Relaxed point defects in SrCa3Cu4N4 (Imm2)

Each is one defect in a periodic cell, named by the atoms that it adds and removes. Nearby atoms may have rearranged, and its site needn't be the most stable one. Unless it was free, the lattice is the bulk crystal's, which may come from another functional.

One N vacancy (Ca12Cu16N15Sr4, charge +1), relaxed in r2SCAN:
47
Lattice="-10.1515 0 0 -5.0758 0 8.7972 -5.0758 8.9549 0" pbc="T T T"
Ca -7.516 2.853 0.01
Ca -2.629 2.854 0.014
Ca -12.693 6.09 0.017
Ca -7.606 6.088 0.016
Cu -10.157 1.28 1.189
Cu -5.078 1.308 1.311
Cu -15.228 7.644 1.292
Cu -10.152 7.626 1.307
N -7.625 4.458 1.749
N -12.673 4.46 1.752
Sr -5.074 4.485 1.809
Sr -10.149 4.533 1.853
N -10.149 0.032 2.59
N -10.149 8.948 2.644
Ca -7.596 0.004 2.803
Ca -2.551 0.003 2.802
Cu -12.673 3.116 3.068
Cu -7.619 3.115 3.067
Cu -12.682 5.807 3.085
Cu -7.616 5.803 3.085
Ca -10.151 1.624 4.402
Ca -5.074 1.63 4.431
N -12.687 1.82 4.389
N -7.613 1.822 4.391
N -12.679 7.117 4.393
N -7.619 7.113 4.391
Ca -15.226 7.353 4.407
Ca -10.148 7.351 4.426
Cu -12.698 3.15 5.708
Cu -7.604 3.15 5.71
Cu -12.697 5.783 5.702
Cu -7.614 5.783 5.704
Sr -12.68 0.006 6.202
Sr -7.621 0.007 6.202
N -5.076 0.063 6.239
N -15.227 8.951 6.161
N -12.718 4.461 7.047
N -7.58 4.463 7.049
Ca -15.225 4.597 7.088
Ca -10.148 4.489 7.196
Cu -10.148 1.34 7.475
Cu -15.222 7.605 7.481
Cu -10.147 7.637 7.506
Cu -15.228 1.325 7.647
N -10.148 2.649 8.789
N -15.225 6.28 8.786
N -10.152 6.294 8.785

One Sr vacancy (Ca12Cu16N16Sr3, charge -1, atomic moments summing to 0.9 μB), loosely relaxed in r2SCAN:
47
Lattice="-10.1515 0 0 -5.0758 0 8.7972 -5.0758 8.9549 0" pbc="T T T"
N -5.072 2.654 0.006
N -5.073 6.302 0.007
Ca -7.706 2.887 0.085
Ca -2.436 2.891 0.083
Ca -12.59 6.068 0.083
Ca -7.712 6.063 0.087
Cu -10.157 1.28 1.259
Cu -5.076 1.317 1.306
Cu -15.228 7.64 1.305
Cu -10.152 7.677 1.258
N -12.72 4.478 1.809
N -7.582 4.475 1.811
Sr -5.076 4.478 1.778
N -10.148 0.011 2.644
N -10.148 8.944 2.643
Ca -2.532 0.001 2.83
Ca -12.684 8.954 2.833
Cu -12.679 3.155 3.093
Cu -7.622 3.151 3.092
Cu -12.679 5.8 3.093
Cu -7.62 5.8 3.092
Ca -10.147 1.717 4.323
Ca -10.146 7.237 4.322
Ca -5.075 1.587 4.407
N -12.696 1.842 4.397
N -7.602 1.84 4.398
N -12.694 7.112 4.398
N -7.599 7.115 4.394
Ca -15.222 7.369 4.407
Cu -12.704 3.166 5.733
Cu -7.601 3.166 5.732
Cu -12.71 5.789 5.735
Cu -7.605 5.792 5.732
N -10.148 0.114 6.069
N -10.147 8.84 6.068
Sr -7.61 0.001 6.172
Sr -17.761 8.954 6.172
N -12.715 4.477 7.077
N -7.588 4.479 7.074
Ca -10.151 4.478 7.254
Cu -5.071 1.219 7.405
Cu -10.148 1.421 7.426
Ca -15.227 4.477 7.365
Cu -10.148 7.534 7.426
Cu -15.222 7.735 7.405
N -15.226 2.508 8.681
N -15.225 6.446 8.682

One Ca vacancy (Ca11Cu16N16Sr4, charge -2), loosely relaxed in r2SCAN:
47
Lattice="-10.1515 0 0 -5.0758 0 8.7972 -5.0758 8.9549 0" pbc="T T T"
Ca -7.605 2.899 0.01
Ca -2.542 2.897 0.01
Ca -12.678 6.085 0.008
Ca -7.628 6.082 0.011
N -10.154 6.158 0.121
Cu -10.154 1.246 1.233
Cu -5.085 7.549 1.191
Cu -5.076 1.324 1.311
Cu -10.152 7.55 1.387
N -12.685 4.501 1.759
N -7.621 4.5 1.759
Sr -5.078 4.498 1.765
Sr -10.15 4.335 1.903
N -15.227 8.845 2.48
N -10.151 8.948 2.619
Ca -7.694 0.098 2.84
Ca -2.458 0.097 2.845
Cu -12.773 3.164 3.081
Cu -7.525 3.164 3.081
Cu -12.693 5.859 3.074
Cu -7.607 5.857 3.075
Ca -5.077 1.595 4.396
N -12.878 1.88 4.375
N -7.429 1.878 4.374
N -12.719 7.178 4.383
N -7.584 7.176 4.385
Ca -10.151 7.388 4.401
Ca -15.229 7.54 4.425
Cu -12.781 3.194 5.677
Cu -7.535 3.192 5.678
Cu -12.707 5.835 5.701
Cu -7.614 5.832 5.701
Sr -12.641 0.11 6.123
Sr -7.664 0.108 6.125
N -10.153 8.95 6.167
N -15.225 8.819 6.373
N -12.689 4.494 7.029
N -7.621 4.493 7.029
Ca -10.156 4.407 7.126
Ca -15.227 4.467 7.234
Cu -10.153 7.552 7.41
Cu -5.076 1.349 7.466
Cu -10.147 1.275 7.567
Cu -15.22 7.497 7.623
N -10.153 6.198 8.682
N -15.227 2.655 8.788
N -10.15 2.676 8.789

One Cu vacancy (Ca12Cu15N16Sr4, charge -1), relaxed in r2SCAN:
47
Lattice="-10.1515 0 0 -5.0758 0 8.7972 -5.0758 8.9549 0" pbc="T T T"
Ca -7.54 2.856 0.032
Ca -2.612 2.856 0.033
Ca -12.687 6.083 0.013
Ca -7.62 6.083 0.012
N -5.075 2.754 0.075
Cu -10.155 1.327 1.305
Cu -5.081 1.364 1.273
Cu -10.156 7.658 1.281
Cu -5.081 7.662 1.272
N -12.684 4.485 1.766
Sr -10.152 4.468 1.791
N -7.621 4.484 1.764
Sr -5.079 4.516 1.846
N -10.152 0 2.622
N -5.077 0.018 2.615
Ca -7.607 0.006 2.819
Ca -2.546 0.003 2.819
Cu -12.683 3.14 3.09
Cu -7.616 3.141 3.091
Cu -12.644 5.835 3.072
Cu -7.656 5.835 3.071
Ca -15.223 7.26 4.338
Ca -5.077 1.599 4.408
N -12.686 1.83 4.402
N -7.621 1.829 4.401
N -12.65 7.13 4.386
N -7.653 7.127 4.386
Ca -10.153 7.361 4.415
Ca -10.154 1.534 4.476
Cu -12.699 3.169 5.704
Cu -7.611 3.168 5.704
Cu -12.688 5.793 5.701
Cu -7.627 5.79 5.701
N -15.228 8.783 6.011
Sr -12.618 0.006 6.228
Sr -7.687 0.008 6.229
N -5.077 0.011 6.16
N -12.696 4.474 7.043
N -7.609 4.472 7.044
Ca -10.151 4.418 7.249
Ca -15.228 4.47 7.224
Cu -15.225 7.563 7.405
Cu -15.226 1.353 7.474
Cu -10.147 7.61 7.464
N -15.227 2.655 8.79
N -15.23 6.31 8.785
N -10.155 6.309 8.779

One interstitial N atom (Ca12Cu16N17Sr4, charge +1), loosely relaxed in r2SCAN:
49
Lattice="-10.1515 0 0 -5.0758 0 8.7972 -5.0758 8.9549 0" pbc="T T T"
N -10.148 6.359 0.011
Cu -10.167 1.661 1.143
Cu -5.073 1.321 1.306
Cu -5.121 7.46 1.349
Cu -10.113 7.669 1.331
N -12.695 4.503 1.745
N -7.609 4.466 1.749
Sr -5.073 4.422 1.814
Sr -10.152 4.572 1.818
N -9.663 0.29 2.125
N -5.007 0.021 2.667
Ca -12.5 8.926 2.839
Ca -7.639 8.92 2.789
Cu -12.63 3.123 3.032
N -15.394 8.488 2.996
Cu -7.602 3.116 3.057
Cu -12.69 5.833 3.07
Cu -7.592 5.814 3.064
N -12.623 1.82 4.346
Ca -10.129 1.564 4.385
Ca -5.016 1.655 4.423
N -7.583 1.82 4.379
N -12.634 7.116 4.404
N -7.629 7.101 4.387
Ca -10.119 7.328 4.458
Ca -15.202 7.087 4.699
Cu -12.654 3.168 5.653
Cu -7.607 3.166 5.68
Cu -12.613 5.779 5.694
Cu -7.688 5.786 5.693
Sr -12.65 0.012 6.173
N -10.103 0.001 6.18
Sr -7.58 0.013 6.212
N -5.035 0.019 6.171
N -12.665 4.47 7.007
N -7.635 4.491 7.011
Ca -15.235 4.579 7.137
Ca -10.151 4.452 7.169
Cu -15.217 1.422 7.409
Cu -10.14 1.358 7.463
Cu -10.143 7.644 7.5
Cu -15.206 7.672 7.534
N -15.265 2.849 8.601
N -10.162 2.637 8.783
Ca -12.688 2.882 8.761
Ca -7.61 2.9 8.777
Ca -17.774 6.104 8.792
Ca -12.68 6.077 8.785
N -10.174 6.279 8.755

One interstitial N atom (Ca12Cu16N17Sr4, charge -1), loosely relaxed in r2SCAN:
49
Lattice="-10.1515 0 0 -5.0758 0 8.7972 -5.0758 8.9549 0" pbc="T T T"
Ca -7.645 2.877 0.005
Ca -2.564 2.876 0.005
N -10.177 2.77 0.098
N -5.098 6.101 0.175
Cu -5.127 1.263 1.152
Cu -10.175 7.618 1.17
Cu -10.178 1.391 1.425
Cu -5.085 7.561 1.381
N -12.717 4.506 1.727
N -7.649 4.501 1.731
Sr -5.106 4.383 1.801
Sr -10.182 4.565 1.782
N -10.184 8.919 2.477
N -15.248 8.938 2.65
Ca -12.71 8.95 2.803
Ca -7.64 8.951 2.799
Cu -12.637 3.163 3.022
Cu -7.722 3.162 3.031
Cu -12.746 5.835 3.055
Cu -7.611 5.832 3.057
Ca -5.1 1.827 4.013
N -12.677 1.867 4.319
N -7.68 1.862 4.323
Ca -10.176 7.29 4.283
Ca -10.179 1.616 4.387
N -12.714 7.135 4.372
N -7.634 7.137 4.367
Ca -15.25 7.329 4.403
N -5.1 0.256 5.429
Cu -12.713 3.189 5.648
Cu -7.658 3.182 5.65
Cu -12.705 5.806 5.695
Cu -7.642 5.803 5.687
N -10.178 0 6.102
Sr -12.77 0.055 6.088
Sr -7.581 0.051 6.093
N -10.169 8.805 6.711
N -12.719 4.462 7.014
N -7.635 4.461 7.01
Ca -15.254 4.446 7.186
Ca -10.177 4.444 7.193
Cu -10.188 1.348 7.397
Cu -15.248 7.591 7.387
Cu -10.163 7.312 7.644
Cu -15.25 1.301 7.821
N -10.183 2.651 8.716
N -15.251 6.266 8.685
Ca -17.793 6.075 8.781
Ca -12.708 6.077 8.784

One interstitial N atom (Ca12Cu16N17Sr4, charge -3), relaxed in r2SCAN:
49
Lattice="-10.1515 0 0 -5.0758 0 8.7972 -5.0758 8.9549 0" pbc="T T T"
Ca -2.544 2.519 0.04
Ca -7.619 2.94 0.006
Ca -12.694 6.017 0.006
Ca -7.619 6.438 0.041
N -2.543 0.003 0.166
Cu -10.07 1.306 1.295
Cu -5.174 1.307 1.296
Cu -15.146 7.653 1.292
Cu -10.247 7.652 1.296
Sr -10.158 4.479 1.749
N -12.695 4.44 1.763
N -7.618 4.518 1.762
Sr -5.082 4.48 1.752
Ca -2.544 0.001 2.541
N -10.09 0.001 2.664
N -5.146 0.002 2.664
Ca -7.619 0.001 2.829
Cu -12.69 3.134 3.088
Cu -7.613 3.157 3.084
Cu -12.692 5.801 3.085
Cu -7.616 5.825 3.087
Ca -10.156 1.595 4.4
Ca -5.088 1.6 4.4
N -12.695 1.831 4.381
N -7.619 1.834 4.391
N -12.694 7.125 4.391
N -7.619 7.127 4.38
Ca -15.229 7.361 4.399
Ca -10.162 7.358 4.399
Cu -12.698 3.18 5.7
Cu -7.619 3.151 5.704
Cu -12.697 5.808 5.705
Cu -7.625 5.778 5.699
Sr -12.694 0.002 6.131
N -10.176 0.001 6.137
N -5.063 0.001 6.136
Sr -7.618 0.003 6.363
N -7.623 4.441 7.036
N -12.699 4.518 7.036
Ca -15.233 4.479 7.235
Ca -10.157 4.478 7.232
Cu -10.229 1.35 7.469
Cu -15.16 1.352 7.464
Cu -15.301 7.606 7.465
Cu -10.081 7.605 7.464
N -15.171 2.672 8.782
N -10.218 2.672 8.784
N -15.293 6.286 8.784
N -10.096 6.286 8.781

One interstitial Sr atom (Ca12Cu16N16Sr5, charge +2), relaxed in r2SCAN:
49
Lattice="-10.1515 0 0 -5.0758 0 8.7972 -5.0758 8.9549 0" pbc="T T T"
Ca -7.618 2.818 0.008
Ca -12.694 6.139 0.009
Sr -2.67 0.004 0.157
Cu -10.235 1.332 1.317
Cu -5.087 1.351 1.33
Cu -10.157 7.607 1.327
Cu -5.156 7.629 1.315
N -12.679 4.501 1.752
Sr -10.142 4.475 1.809
N -7.604 4.457 1.75
Sr -5.066 4.484 1.81
N -10.215 0.002 2.635
N -5.016 0 2.625
Ca -7.627 0.001 2.711
Cu -7.587 3.125 3.038
Cu -12.671 5.832 3.042
Ca -2.526 0.001 3.104
Cu -12.677 3.123 3.063
Cu -7.607 5.832 3.064
N -7.61 1.846 4.332
N -12.688 7.114 4.335
Ca -10.156 1.644 4.405
Ca -5.069 1.643 4.409
N -12.689 1.847 4.428
N -7.614 7.11 4.427
Ca -15.231 7.314 4.404
Ca -10.145 7.314 4.41
Cu -12.691 3.16 5.71
Cu -7.617 3.173 5.678
Cu -12.696 5.789 5.683
Cu -7.619 5.799 5.711
Sr -7.609 0.004 5.904
N -10.132 0.001 6.156
N -5.098 0.001 6.158
Sr -12.694 0.002 6.305
N -12.688 4.452 7.022
N -7.614 4.505 7.022
Ca -15.223 4.475 7.173
Ca -10.147 4.482 7.173
Cu -5.165 1.336 7.477
Cu -10.083 1.355 7.455
Cu -15.156 7.601 7.454
Cu -10.239 7.621 7.477
N -15.273 2.639 8.782
N -10.094 2.638 8.78
Ca -7.596 3.062 8.781
Ca -12.675 5.896 8.781
N -15.173 6.318 8.779
N -10.2 6.319 8.783

One interstitial Sr atom (Ca12Cu16N16Sr5, charge +1, atomic moments summing to 0.4 μB), relaxed in r2SCAN:
49
Lattice="-10.1515 0 0 -5.0758 0 8.7972 -5.0758 8.9549 0" pbc="T T T"
Ca -7.615 2.828 0.007
Ca -2.532 3.025 0.007
Ca -12.692 6.13 0.008
Sr -7.657 8.949 0.129
Cu -10.183 1.339 1.324
Cu -5.088 1.345 1.329
Cu -10.158 7.609 1.331
Cu -5.102 7.614 1.326
N -7.609 4.469 1.746
N -12.686 4.498 1.754
Sr -10.152 4.478 1.812
Sr -5.073 4.48 1.81
N -15.264 8.953 2.638
N -10.127 8.952 2.637
Ca -7.619 0.003 2.714
Cu -7.599 3.138 3.045
Ca -2.536 0.02 3.053
Cu -12.685 3.118 3.064
Cu -12.687 5.828 3.052
Cu -7.612 5.841 3.058
N -7.617 1.849 4.336
N -12.697 7.121 4.34
Ca -10.166 1.641 4.407
Ca -5.072 1.644 4.408
N -12.695 1.84 4.43
N -7.622 7.118 4.419
Ca -15.235 7.317 4.406
Ca -10.154 7.313 4.407
Cu -12.694 3.163 5.708
Cu -7.62 3.167 5.687
Cu -12.697 5.805 5.696
Cu -7.622 5.793 5.705
Sr -7.619 0.001 5.915
N -10.143 0.002 6.154
N -5.098 0.003 6.154
Sr -17.771 8.948 6.294
N -12.691 4.458 7.025
N -7.615 4.497 7.028
Ca -15.226 4.478 7.18
Ca -10.155 4.478 7.177
Cu -10.096 1.355 7.456
Cu -5.143 1.351 7.462
Cu -15.166 7.598 7.459
Cu -10.215 7.603 7.464
N -15.249 2.645 8.779
N -10.123 2.642 8.777
Ca -12.687 5.933 8.77
N -15.205 6.309 8.79
N -10.176 6.309 8.79

One interstitial Ca atom (Ca13Cu16N16Sr4, charge +2), relaxed in r2SCAN:
49
Lattice="-10.1515 0 0 -5.0758 0 8.7972 -5.0758 8.9549 0" pbc="T T T"
Ca -7.622 2.824 0.007
Ca -12.698 6.133 0.008
Ca -2.796 0.004 0.151
Cu -10.285 1.307 1.298
Cu -5.066 1.348 1.327
Cu -10.135 7.61 1.326
Cu -5.203 7.652 1.296
N -7.601 4.457 1.749
N -12.677 4.501 1.751
Sr -10.139 4.468 1.811
Sr -5.063 4.492 1.811
N -10.211 0.001 2.638
N -5.012 0 2.623
Ca -7.63 0.001 2.719
Cu -7.582 3.124 3.037
Cu -12.665 5.833 3.042
Ca -2.517 0.001 3.079
Cu -12.676 3.125 3.066
Cu -7.605 5.83 3.066
N -7.607 1.844 4.333
N -12.685 7.115 4.336
Ca -10.153 1.644 4.406
Ca -5.063 1.643 4.411
N -12.684 1.847 4.427
N -7.609 7.111 4.426
Ca -15.229 7.312 4.405
Ca -10.139 7.314 4.412
Cu -12.69 3.161 5.711
Cu -7.617 3.175 5.676
Cu -12.696 5.787 5.681
Cu -7.618 5.799 5.712
Sr -7.599 0.004 5.921
N -10.124 0.001 6.162
N -5.091 0.001 6.152
Sr -12.693 0.002 6.295
N -12.689 4.454 7.024
N -7.615 4.504 7.023
Ca -15.221 4.472 7.173
Ca -10.146 4.485 7.173
Cu -10.058 1.346 7.469
Cu -5.18 1.323 7.483
Cu -15.131 7.611 7.469
Cu -10.253 7.634 7.483
N -15.268 2.631 8.781
N -10.093 2.636 8.782
Ca -7.59 3.046 8.784
Ca -12.667 5.913 8.785
N -15.173 6.321 8.782
N -10.194 6.326 8.782

One interstitial Ca atom (Ca13Cu16N16Sr4, charge +1, atomic moments summing to 0.4 μB), relaxed in r2SCAN:
49
Lattice="-10.1515 0 0 -5.0758 0 8.7972 -5.0758 8.9549 0" pbc="T T T"
Ca -7.617 2.83 0.014
Ca -2.526 3.013 0.019
Ca -12.695 6.136 0.001
Ca -7.756 8.953 0.131
Cu -10.246 1.316 1.306
Cu -5.067 1.332 1.313
Cu -10.138 7.613 1.323
Cu -5.171 7.633 1.313
N -7.602 4.471 1.745
N -12.68 4.5 1.755
Sr -10.141 4.477 1.808
Sr -5.069 4.484 1.804
N -10.119 8.947 2.632
N -15.275 8.951 2.643
Ca -7.625 0.012 2.716
Ca -2.527 0.034 3.039
Cu -7.586 3.138 3.044
Cu -12.676 5.835 3.045
Cu -12.681 3.126 3.072
Cu -7.605 5.838 3.06
N -7.613 1.849 4.336
N -12.694 7.119 4.336
Ca -10.157 1.639 4.409
Ca -5.067 1.638 4.41
N -12.689 1.842 4.433
N -7.618 7.12 4.418
Ca -15.232 7.319 4.408
Ca -10.146 7.316 4.408
Cu -12.689 3.157 5.714
Cu -7.618 3.172 5.683
Cu -12.697 5.789 5.682
Cu -7.619 5.793 5.704
Sr -12.685 8.942 5.934
N -10.133 0.002 6.157
N -5.096 0.002 6.154
Sr -17.769 8.939 6.296
N -12.69 4.456 7.023
N -7.613 4.496 7.028
Ca -15.222 4.476 7.183
Ca -10.152 4.483 7.18
Cu -5.172 1.333 7.477
Cu -10.067 1.35 7.459
Cu -15.141 7.608 7.475
Cu -10.242 7.622 7.484
N -15.254 2.64 8.777
N -10.118 2.642 8.77
Ca -12.682 5.948 8.757
N -15.204 6.305 8.795
N -10.177 6.311 8.794

One interstitial Cu atom (Ca12Cu17N16Sr4, charge +1), loosely relaxed in r2SCAN:
49
Lattice="-10.1515 0 0 -5.0758 0 8.7972 -5.0758 8.9549 0" pbc="T T T"
Ca -7.608 6.047 0.032
N -5.084 6.305 0.049
Cu -10.239 7.621 1.14
Cu -4.976 1.251 1.239
Cu -9.979 1.378 1.248
Cu -15.17 7.668 1.325
N -7.578 4.341 1.693
Sr -10.109 4.526 1.726
N -12.652 4.557 1.723
Sr -5.045 4.424 1.786
Ca -2.199 0.543 2.47
N -10.02 0.088 2.616
N -10.139 8.857 2.558
Ca -12.651 8.908 2.836
Cu -7.556 3.021 3.022
Cu -12.627 3.272 3.077
Cu -7.501 5.61 3.061
Cu -12.725 5.854 3.073
Cu -8.811 7.619 3.072
N -12.631 1.898 4.322
N -7.531 7.004 4.287
Ca -15.236 7.394 4.336
Ca -5.038 1.492 4.38
Ca -10.043 1.672 4.431
N -7.512 1.783 4.394
N -12.814 7.121 4.437
Ca -10.493 7.076 4.846
Cu -7.691 5.74 5.648
Cu -7.578 3.147 5.669
Cu -12.636 3.172 5.678
Cu -12.835 5.764 5.74
Sr -17.787 8.928 6.009
N -10.2 0.023 6.098
Sr -7.667 0.044 6.244
N -10.181 8.913 6.193
N -12.667 4.453 7.037
N -7.66 4.476 7
Ca -15.227 4.458 7.136
Ca -10.149 4.442 7.265
Cu -10.184 1.331 7.442
Cu -5.084 1.349 7.449
Cu -15.264 7.59 7.367
Cu -10.162 7.636 7.578
N -15.227 2.67 8.734
Ca -7.58 2.946 8.747
N -15.239 6.275 8.658
N -10.08 2.608 8.775
Ca -12.658 2.803 8.752
Ca -17.766 6.129 8.75

N in place of one Sr atom (Ca12Cu16N17Sr3, charge +1), loosely relaxed in r2SCAN:
48
Lattice="-10.1515 0 0 -5.0758 0 8.7972 -5.0758 8.9549 0" pbc="T T T"
N -10.143 2.51 0.02
N -5.087 2.687 0.014
N -5.09 6.273 0.014
Ca -7.563 2.891 0.077
Ca -2.611 2.887 0.067
Ca -12.536 6.056 0.116
Ca -7.76 6.075 0.104
N -10.238 3.661 0.48
Cu -10.061 1.116 1.259
Cu -5.084 1.344 1.323
Cu -5.09 7.576 1.325
Cu -10.162 7.736 1.253
N -12.724 4.446 1.847
N -7.602 4.453 1.84
Sr -5.089 4.497 1.816
N -15.24 8.916 2.642
N -5.081 0.012 2.668
Ca -12.66 8.941 2.826
Ca -7.64 8.942 2.831
Cu -12.71 3.129 3.112
Cu -7.608 3.136 3.105
Cu -12.661 5.772 3.122
Cu -7.648 5.777 3.118
Ca -10.167 1.747 4.328
Ca -10.156 7.255 4.342
Ca -5.079 1.626 4.414
N -12.735 1.827 4.408
N -7.588 1.846 4.406
N -12.688 7.1 4.409
N -7.631 7.095 4.414
Ca -15.239 7.358 4.429
Cu -12.714 5.779 5.736
Cu -7.637 5.775 5.741
Cu -12.748 3.138 5.76
Cu -7.549 3.138 5.769
N -10.164 0.167 6.04
Sr -12.69 -0.001 6.196
Sr -7.642 0.001 6.181
N -10.169 8.922 6.2
N -12.738 4.467 7.076
N -7.595 4.47 7.085
Ca -10.155 4.52 7.22
Ca -15.233 4.679 7.152
Cu -5.114 1.367 7.376
Cu -10.165 1.465 7.409
Cu -15.225 7.825 7.393
Cu -10.151 7.594 7.518
N -15.224 6.551 8.65

N in place of one Sr atom (Ca12Cu16N17Sr3, charge -1, atomic moments summing to 1.4 μB), loosely relaxed in r2SCAN:
48
Lattice="-10.1515 0 0 -5.0758 0 8.7972 -5.0758 8.9549 0" pbc="T T T"
N -5.083 2.688 0.016
N -5.096 6.289 0.02
Ca -7.637 2.929 0.094
Ca -2.515 2.93 0.104
Ca -12.526 6.047 0.15
Ca -7.783 6.042 0.143
N -10.15 3.623 0.245
Cu -10.155 1.121 1.34
Cu -5.088 1.355 1.326
Cu -5.093 7.588 1.338
Cu -10.167 7.75 1.259
N -12.727 4.46 1.835
N -7.597 4.453 1.831
Sr -5.084 4.49 1.828
N -5.084 0.023 2.672
N -15.24 8.895 2.706
Ca -7.598 0.002 2.853
Ca -7.645 8.95 2.85
Cu -12.683 3.133 3.113
Cu -7.617 3.131 3.11
Cu -12.681 5.793 3.113
Cu -7.632 5.78 3.117
Ca -10.164 1.756 4.348
Ca -10.163 7.238 4.316
Ca -5.082 1.613 4.405
N -12.708 1.822 4.429
N -7.612 1.836 4.432
N -12.685 7.134 4.409
N -7.637 7.119 4.412
Ca -15.237 7.37 4.442
Cu -12.695 5.802 5.726
Cu -7.64 5.804 5.744
Cu -12.744 3.15 5.766
Cu -7.566 3.159 5.77
N -10.166 0.181 6.039
N -10.163 8.853 6.107
Sr -7.643 0.002 6.194
Sr -17.758 8.947 6.194
N -12.726 4.493 7.074
N -7.588 4.494 7.09
Ca -15.232 4.79 7.087
Ca -10.156 4.506 7.251
Cu -5.091 1.207 7.385
Cu -10.172 1.464 7.427
Cu -15.228 7.844 7.396
Cu -10.175 7.555 7.478
N -15.227 6.568 8.649
N -15.222 2.365 8.794

N in place of one Sr atom (Ca12Cu16N17Sr3, charge -3), loosely relaxed in r2SCAN:
48
Lattice="-10.1515 0 0 -5.0758 0 8.7972 -5.0758 8.9549 0" pbc="T T T"
N -5.082 2.691 0.012
N -5.089 6.287 0.024
Ca -7.698 2.947 0.142
Ca -2.444 2.937 0.135
Ca -7.776 6.044 0.148
Ca -12.515 6.031 0.152
N -10.159 3.557 0.396
Cu -10.16 1.044 1.186
Cu -10.159 7.736 1.249
Cu -5.089 1.35 1.316
Cu -5.082 7.581 1.353
Sr -5.078 4.493 1.778
N -12.751 4.497 1.864
N -7.562 4.506 1.868
N -5.087 0.017 2.656
N -15.236 8.932 2.713
Ca -7.627 0.017 2.833
Ca -2.544 0.021 2.835
Cu -12.71 3.172 3.145
Cu -7.601 3.181 3.146
Cu -12.715 5.834 3.132
Cu -7.596 5.841 3.131
Ca -10.162 1.747 4.319
Ca -10.16 7.239 4.307
Ca -5.088 1.6 4.421
N -12.706 1.826 4.425
N -7.622 1.823 4.417
N -12.694 7.164 4.427
N -7.624 7.17 4.43
Ca -15.236 7.377 4.432
Cu -12.696 5.814 5.741
Cu -7.625 5.817 5.744
Cu -7.578 3.149 5.773
Cu -12.734 3.153 5.777
N -10.176 0.174 6.049
N -10.174 8.793 6.049
Sr -12.716 0.015 6.2
Sr -7.635 0.01 6.196
N -12.707 4.502 7.089
N -7.595 4.499 7.087
Ca -15.22 4.608 7.186
Cu -5.121 1.221 7.292
Ca -10.154 4.511 7.274
Cu -10.176 1.465 7.426
Cu -15.251 7.818 7.393
Cu -10.173 7.533 7.453
N -15.219 6.532 8.649
N -15.205 2.357 8.657

N in place of one Sr atom (Ca12Cu16N17Sr3, charge -5), loosely relaxed in r2SCAN:
48
Lattice="-10.1515 0 0 -5.0758 0 8.7972 -5.0758 8.9549 0" pbc="T T T"
Ca -7.711 2.886 0.02
Ca -2.432 2.882 0.009
Ca -12.586 6.063 0.011
Ca -7.718 6.057 0.025
Cu -10.148 1.287 1.197
Cu -10.149 7.663 1.196
Cu -5.085 1.293 1.262
Cu -5.078 7.657 1.263
N -12.721 4.472 1.697
N -7.573 4.47 1.68
Sr -5.083 4.474 1.737
N -10.169 0.053 2.594
N -10.17 8.897 2.592
Ca -2.549 0.001 2.776
Ca -12.701 8.942 2.774
Cu -12.728 3.15 3.011
Cu -7.615 3.128 2.983
Cu -12.73 5.793 3.013
Cu -7.622 5.806 2.989
Ca -5.119 1.516 4.345
N -12.753 1.838 4.335
N -7.589 1.786 4.3
Ca -10.092 2.047 4.308
Ca -10.094 6.898 4.309
N -12.754 7.108 4.335
N -7.589 7.155 4.3
Ca -15.271 7.428 4.344
N -9.424 4.476 4.884
Cu -7.702 3.234 5.623
Cu -7.704 5.71 5.626
Cu -12.814 3.169 5.669
Cu -12.817 5.779 5.671
N -10.159 0.163 6.005
N -10.16 8.782 6.006
Sr -7.62 0.023 6.077
Sr -17.772 8.921 6.073
N -12.767 4.474 7.036
Ca -10.14 4.474 7.073
N -7.494 4.472 7.105
Cu -5.068 1.187 7.333
Ca -15.252 4.473 7.252
Cu -15.212 7.758 7.333
Cu -10.155 1.413 7.401
Cu -10.154 7.534 7.403
N -15.207 2.493 8.602
N -15.21 6.452 8.604
N -10.145 2.647 8.769
N -10.142 6.302 8.771

N in place of one Sr atom (Ca12Cu16N17Sr3, charge -2, atomic moments summing to 0.8 μB), loosely relaxed in r2SCAN:
48
Lattice="-10.1515 0 0 -5.0758 0 8.7972 -5.0758 8.9549 0" pbc="T T T"
N -5.082 2.698 0.019
N -5.083 6.277 0.019
Ca -7.698 2.941 0.114
Ca -2.456 2.937 0.098
Ca -12.519 6.039 0.149
N -10.152 3.609 0.198
Ca -7.794 6.036 0.153
Cu -10.109 1.08 1.312
Cu -5.086 1.361 1.326
Cu -5.089 7.57 1.348
Cu -10.163 7.749 1.258
N -12.727 4.473 1.845
Sr -5.076 4.483 1.819
N -7.577 4.478 1.862
N -5.087 0.026 2.665
N -15.237 8.877 2.728
Ca -7.615 0.006 2.845
Ca -2.551 0.01 2.845
Cu -12.688 3.143 3.119
Cu -7.609 3.142 3.127
Cu -12.687 5.811 3.116
Cu -7.621 5.818 3.128
Ca -10.161 1.737 4.335
Ca -10.161 7.244 4.31
Ca -5.09 1.592 4.42
N -12.713 1.825 4.43
N -7.62 1.819 4.432
N -12.693 7.147 4.413
N -7.637 7.16 4.42
Ca -15.242 7.376 4.454
Cu -12.693 5.815 5.729
Cu -7.646 5.831 5.745
Cu -12.738 3.164 5.76
Cu -7.583 3.166 5.756
N -10.172 0.186 6.054
N -10.172 8.819 6.078
Sr -12.7 0.009 6.201
Sr -7.642 0.003 6.194
N -12.715 4.503 7.073
N -7.6 4.506 7.07
Ca -15.23 4.784 7.094
Ca -10.159 4.497 7.252
Cu -5.119 1.159 7.398
Cu -10.174 1.474 7.432
Cu -15.235 7.847 7.404
Cu -10.163 7.518 7.453
N -15.225 6.559 8.651
N -15.222 2.328 8.776
